Relaxed point defects in Al2TiO5 (Cmcm)

Each is one defect in a periodic cell, named by the atoms that it adds and removes. Nearby atoms may have rearranged, and its site needn't be the most stable one. Unless it was free, the lattice is the bulk crystal's, which may come from another functional.

One interstitial Ni atom (Al24NiO60Ti12, charge +3, atomic moments summing to 0.9 μB), relaxed in HSE06:
97
Lattice="3.5921 -9.347 0 8.9803 4.6735 0 3.5921 0 9.6707" pbc="T T T"
Al 3.493 -7.966 0.507
Al 5.42 -3.407 0.518
Al 8.969 -3.36 0.525
Al 3.675 1.366 0.5
Al 1.8 -3.32 0.555
O 7.189 -2.924 0.65
O 10.736 -2.87 0.633
Al 7.174 1.291 0.558
O 5.411 1.777 0.627
O 3.639 -2.898 0.677
O 8.95 1.791 0.68
O 5.382 -8.001 0.755
O 5.394 -5.204 1.053
O 8.98 -5.084 1.125
O 3.614 -0.394 1.138
O 7.178 -0.431 1.142
O 10.769 -0.366 1.149
O 8.956 4.29 1.145
Ni 1.794 -0.418 1.217
O 1.802 -2.111 2.175
O 7.171 -7.118 2.362
Ti 5.376 -6.373 2.439
Ti 8.939 -6.364 2.42
O 5.444 -2.547 2.44
O 8.995 -2.451 2.435
O 12.563 -2.433 2.362
Ti 7.232 -1.726 2.419
Ti 10.776 -1.681 2.433
O 7.13 2.172 2.438
Ti 3.719 -1.835 2.501
Ti 8.861 2.845 2.523
O 5.394 -5.106 3.7
O 8.982 -5.091 3.706
O 12.553 -5.124 3.701
O 3.613 -0.45 3.687
O 7.17 -0.432 3.706
O 10.784 -0.411 3.741
O 5.386 -7.626 4.149
O 3.546 -2.969 4.094
O 9.025 1.699 4.102
O 7.202 -2.93 4.215
O 10.788 -2.912 4.189
O 5.358 1.753 4.187
Al 7.18 -8.048 4.291
Al 5.425 -3.386 4.283
Al 8.996 -3.368 4.295
Al 12.569 -3.378 4.309
Al 7.134 1.278 4.305
Al 10.776 1.233 4.47
O 10.8 -6.479 5.444
Al 5.389 -6.026 5.375
Al 8.979 -5.993 5.363
O 5.349 -1.805 5.438
Al 10.794 -1.353 5.4
Al 3.581 -1.293 5.39
Al 7.169 -1.334 5.352
Al 8.983 3.377 5.423
O 7.171 -6.443 5.479
O 8.973 -1.754 5.5
O 12.595 -1.78 5.481
O 10.783 2.86 5.497
O 5.367 -4.283 5.949
O 8.997 -4.262 5.969
O 12.601 -4.261 5.965
O 3.574 0.41 5.959
O 7.151 0.386 5.964
O 10.791 0.367 6.049
Ti 7.167 -7.631 7.235
O 8.98 -6.866 7.235
Ti 5.383 -3.012 7.189
Ti 8.996 -2.918 7.201
O 10.791 -2.227 7.225
Ti 7.181 1.685 7.229
O 5.406 -6.855 7.282
Ti 12.583 -2.951 7.261
O 3.621 -2.209 7.315
O 7.134 -2.201 7.29
Ti 10.763 1.708 7.314
O 8.96 2.457 7.26
O 7.125 -8.918 8.54
O 12.541 -4.257 8.533
O 8.976 -4.202 8.514
O 7.24 0.414 8.537
O 5.405 -4.187 8.566
O 10.786 0.42 8.571
Al 8.977 -5.893 8.953
O 9.014 -1.752 8.993
O 12.568 -1.739 9.002
O 10.751 2.928 9.004
O 10.713 -6.467 9.054
O 7.233 -6.445 9.059
Al 12.554 -5.971 9.13
Al 7.267 -1.329 9.05
Al 10.789 -1.317 9.139
Al 14.354 -1.275 9.144
Al 12.499 3.362 9.066
O 5.392 -1.577 9.23

One interstitial Ni atom (Al24NiO60Ti12, charge +2, atomic moments summing to 1.9 μB), relaxed in HSE06:
97
Lattice="3.5921 -9.347 0 8.9803 4.6735 0 3.5921 0 9.6707" pbc="T T T"
Al 3.502 -7.995 0.515
Al 5.421 -3.416 0.514
Al 8.972 -3.372 0.52
Al 3.667 1.34 0.509
Al 7.171 1.278 0.538
Al 1.799 -3.338 0.565
O 7.192 -2.934 0.642
O 10.736 -2.879 0.63
O 5.412 1.774 0.623
O 3.636 -2.92 0.665
O 8.948 1.768 0.666
O 5.383 -7.868 0.754
O 5.394 -5.184 1.069
O 8.98 -5.094 1.122
O 3.728 -0.421 1.136
O 7.179 -0.442 1.13
O 10.767 -0.39 1.14
O 8.842 4.263 1.141
Ni 1.795 -0.432 1.255
O 1.799 -2.276 2.279
O 7.186 -7.132 2.383
Ti 5.379 -6.402 2.416
Ti 8.952 -6.379 2.417
O 5.442 -2.554 2.435
O 8.988 -2.462 2.431
O 12.553 -2.449 2.386
Ti 7.221 -1.733 2.415
Ti 10.77 -1.696 2.427
O 7.135 2.152 2.438
Ti 3.708 -1.825 2.467
Ti 8.87 2.859 2.482
O 5.397 -5.119 3.694
O 8.985 -5.1 3.702
O 12.57 -5.124 3.69
O 3.595 -0.454 3.681
O 7.174 -0.438 3.701
O 10.773 -0.413 3.722
O 5.387 -7.632 4.15
O 3.577 -2.96 4.131
O 8.995 1.718 4.144
O 7.199 -2.937 4.209
O 10.779 -2.918 4.191
O 5.366 1.742 4.191
Al 7.183 -8.058 4.286
Al 5.418 -3.397 4.281
Al 8.99 -3.377 4.296
Al 12.566 -3.383 4.297
Al 7.146 1.278 4.304
Al 10.776 1.262 4.402
Al 5.39 -6.027 5.36
Al 8.975 -6.002 5.364
Al 3.59 -1.312 5.37
Al 7.172 -1.335 5.353
Al 10.787 -1.345 5.388
Al 8.979 3.355 5.396
O 7.174 -6.452 5.475
O 10.783 -6.47 5.459
O 5.367 -1.799 5.452
O 8.97 -1.763 5.501
O 12.59 -1.783 5.47
O 10.787 2.869 5.487
O 5.378 -4.288 5.955
O 8.982 -4.272 5.965
O 12.589 -4.274 5.955
O 3.582 0.397 5.956
O 7.156 0.384 5.964
O 10.79 0.379 6.009
Ti 7.169 -7.648 7.236
O 8.976 -6.888 7.248
Ti 5.385 -3.012 7.203
Ti 12.58 -2.966 7.246
Ti 8.991 -2.942 7.214
O 10.789 -2.237 7.219
Ti 7.181 1.682 7.234
O 8.963 2.442 7.244
O 5.4 -6.879 7.266
O 3.621 -2.222 7.308
O 7.145 -2.217 7.297
Ti 10.768 1.702 7.285
O 7.149 -8.932 8.539
O 12.551 -4.267 8.527
O 8.985 -4.241 8.514
O 7.219 0.402 8.538
O 10.777 0.405 8.549
O 5.401 -4.205 8.564
O 7.211 -6.451 9.05
O 10.734 -6.469 9.043
Al 8.975 -5.942 9.005
O 9.017 -1.778 8.986
O 12.569 -1.751 8.993
O 10.749 2.908 8.986
Al 12.557 -5.985 9.125
Al 7.265 -1.336 9.08
Al 10.79 -1.328 9.127
Al 14.356 -1.29 9.138
Al 12.501 3.351 9.089
O 5.392 -1.613 9.236

One interstitial Ni atom (Al24NiO60Ti12, charge +1, atomic moments summing to 1 μB), relaxed in HSE06:
97
Lattice="3.5921 -9.347 0 8.9803 4.6735 0 3.5921 0 9.6707" pbc="T T T"
Al 3.594 -8.072 0.526
Al 8.961 -3.359 0.526
Al 1.79 -3.344 0.51
Al 5.393 -3.334 0.512
Al 3.612 1.33 0.514
Al 7.187 1.314 0.53
O 3.592 -2.894 0.631
O 7.176 -2.919 0.643
O 8.986 1.738 0.644
O 5.395 1.769 0.633
O 5.393 -7.577 0.666
O 10.774 -2.912 0.666
O 8.985 -5.081 1.125
O 3.59 -0.392 1.117
O 7.177 -0.414 1.123
O 8.983 4.231 1.112
O 5.256 -5.073 1.156
O 10.909 -0.409 1.154
O 7.201 -7.122 2.413
Ti 5.386 -6.522 2.412
Ti 8.998 -6.374 2.413
Ni 3.593 -4.746 2.412
O 12.575 -2.643 2.414
O 8.967 -2.453 2.412
O 5.378 -2.43 2.413
Ti 10.784 -1.853 2.413
Ti 3.588 -1.664 2.413
Ti 7.171 -1.698 2.414
O 7.187 2.213 2.411
O 10.786 2.233 2.414
Ti 8.983 2.949 2.413
O 5.26 -5.077 3.669
O 8.987 -5.079 3.701
O 12.574 -5.113 3.71
O 3.595 -0.394 3.71
O 7.181 -0.415 3.705
O 10.908 -0.408 3.667
O 5.395 -7.581 4.16
O 3.592 -2.897 4.196
O 7.177 -2.92 4.184
O 10.773 -2.912 4.16
O 8.983 1.737 4.179
O 5.395 1.769 4.19
Al 7.207 -8.02 4.308
Al 8.962 -3.358 4.303
Al 12.575 -3.398 4.3
Al 5.394 -3.338 4.314
Al 7.186 1.314 4.294
Al 10.767 1.33 4.315
Al 5.374 -5.974 5.371
Al 8.982 -5.98 5.368
Al 3.589 -1.302 5.382
Al 7.189 -1.305 5.377
Al 10.793 -1.302 5.372
Al 8.978 3.353 5.381
O 7.172 -6.418 5.457
O 10.78 -6.429 5.48
O 8.994 -1.752 5.455
O 12.575 -1.778 5.474
O 5.388 -1.75 5.488
O 10.772 2.917 5.486
O 5.399 -4.255 5.955
O 8.982 -4.252 5.966
O 12.574 -4.26 5.963
O 3.587 0.425 5.967
O 7.184 0.422 5.965
O 10.763 0.416 5.953
Ti 7.181 -7.625 7.249
O 8.971 -6.872 7.243
Ti 5.391 -2.95 7.245
Ti 8.988 -2.951 7.245
O 3.593 -2.218 7.247
O 7.193 -2.21 7.237
Ti 7.176 1.725 7.24
O 5.387 -6.877 7.251
Ti 12.577 -2.96 7.251
O 10.785 -2.208 7.251
Ti 10.771 1.717 7.254
O 8.973 2.462 7.259
O 7.186 -8.931 8.534
O 5.381 -4.256 8.538
O 12.576 -4.254 8.535
O 8.991 -4.247 8.543
O 7.177 0.43 8.531
O 10.784 0.416 8.53
O 7.184 -6.448 9.021
O 10.761 -6.415 9.04
O 5.39 -1.756 9.003
O 12.583 -1.753 9.045
O 8.982 -1.746 9.01
O 10.781 2.913 9.012
Al 8.965 -5.968 9.123
Al 12.574 -5.985 9.127
Al 7.186 -1.295 9.116
Al 10.781 -1.306 9.125
Al 14.382 -1.302 9.124
Al 12.571 3.353 9.112

One interstitial Ni atom (Al24NiO60Ti12), loosely relaxed in HSE06:
97
Lattice="3.5921 -9.347 0 8.9803 4.6735 0 3.5921 0 9.6707" pbc="T T T"
Al 3.518 -7.968 0.496
Al 1.799 -3.383 0.535
Al 8.958 -3.353 0.528
Al 3.666 1.384 0.496
O 5.388 -7.619 0.613
Al 5.375 -3.343 0.553
O 3.566 -2.879 0.628
O 7.177 -2.906 0.636
O 10.737 -2.899 0.618
Al 7.215 1.336 0.553
O 5.426 1.791 0.617
O 9.015 1.801 0.628
O 5.373 -5.103 1.104
O 8.985 -5.077 1.119
O 3.634 -0.356 1.126
O 7.196 -0.402 1.131
O 10.762 -0.432 1.117
O 8.945 4.317 1.127
Ni 1.8 -0.241 1.296
O 7.193 -7.113 2.372
Ti 5.391 -6.38 2.409
Ti 9.014 -6.377 2.404
O 5.377 -2.469 2.394
O 8.969 -2.456 2.417
O 12.57 -2.447 2.376
Ti 3.474 -1.771 2.449
Ti 7.156 -1.715 2.41
Ti 10.764 -1.719 2.418
O 7.2 2.219 2.401
O 10.778 1.92 2.541
Ti 9.105 2.906 2.452
O 5.392 -5.089 3.685
O 8.979 -5.084 3.693
O 12.596 -5.108 3.721
O 10.779 -0.468 3.728
O 3.583 -0.433 3.719
O 7.172 -0.413 3.697
O 5.392 -7.585 4.163
O 3.602 -2.931 4.218
O 7.178 -2.913 4.177
O 10.781 -2.945 4.182
O 8.971 1.743 4.22
O 5.383 1.765 4.173
Al 7.187 -8.052 4.28
Al 5.39 -3.356 4.277
Al 8.976 -3.358 4.281
Al 12.576 -3.384 4.293
Al 7.179 1.319 4.271
Al 10.776 1.257 4.323
Al 5.388 -5.983 5.356
Al 8.974 -5.977 5.353
Al 3.591 -1.321 5.374
Al 7.184 -1.304 5.357
Al 10.778 -1.344 5.385
Al 8.982 3.352 5.377
O 7.182 -6.433 5.468
O 10.765 -6.421 5.483
O 8.976 -1.762 5.464
O 12.58 -1.77 5.469
O 5.394 -1.75 5.491
O 10.777 2.895 5.496
O 5.398 -4.259 5.95
O 8.965 -4.256 5.96
O 12.583 -4.263 5.971
O 3.59 0.417 5.964
O 7.169 0.424 5.956
O 10.774 0.389 5.986
Ti 7.176 -7.622 7.226
O 5.386 -6.876 7.247
Ti 8.978 -2.953 7.236
Ti 12.57 -2.952 7.239
Ti 5.393 -2.948 7.228
O 3.591 -2.217 7.242
O 7.194 -2.207 7.244
O 10.771 -2.219 7.225
Ti 7.183 1.726 7.225
Ti 10.776 1.715 7.248
O 8.973 -6.873 7.261
O 8.976 2.466 7.251
O 7.163 -8.909 8.524
O 5.387 -4.244 8.531
O 8.969 -4.232 8.538
O 12.563 -4.243 8.53
O 7.214 0.439 8.524
O 10.79 0.436 8.55
O 5.395 -1.726 8.944
O 7.175 -6.416 9.021
O 10.777 -6.409 9.021
O 8.987 -1.741 9.013
O 12.553 -1.745 8.995
O 10.789 2.938 9.001
Al 8.975 -5.958 9.088
Al 12.59 -5.964 9.115
Al 7.207 -1.298 9.094
Al 10.772 -1.291 9.136
Al 14.344 -1.299 9.109
Al 12.566 3.375 9.092
